Relaxed crystal structures

Cr2UO6 (P-31m), relaxed in r2SCAN:
{"group": "P-31m", "cell": {"a": 4.971, "c": 4.664}, "sites": [["Cr", "2c", "1/3", "2/3", 0], ["U", "1b", 0, 0, 0.5], ["O", "6k", 0.3416, 0, 0.2335]]}

MnAs2O6 (P-31m), relaxed in r2SCAN:
{"group": "P-31m", "cell": {"a": 4.809, "c": 4.69}, "sites": [["Mn", "1a", 0, 0, 0], ["As", "2d", "1/3", "2/3", 0.5], ["O", "6k", 0.3681, 0, 0.2831]]}

MnSb2O6 (P-31m), relaxed in r2SCAN:
{"group": "P-31m", "cell": {"a": 5.216, "c": 4.639}, "sites": [["Mn", "1a", 0, 0, 0], ["Sb", "2d", "1/3", "2/3", 0.5], ["O", "6k", 0.3565, 0, 0.2689]]}

CoV2O6 (C2/m), relaxed in r2SCAN:
{"group": "C2/m", "cell": {"a": 9.289, "b": 3.45, "c": 6.679, "beta": 109.71}, "sites": [["Co", "2a", 0, 0, 0], ["V", "4i", 0.2018, 0, 0.6665], ["O", "4i", 0.0466, 0, 0.7393], ["O", "4i", 0.3061, 0, 0.4331], ["O", "4i", 0.3536, 0, 0.8891]]}
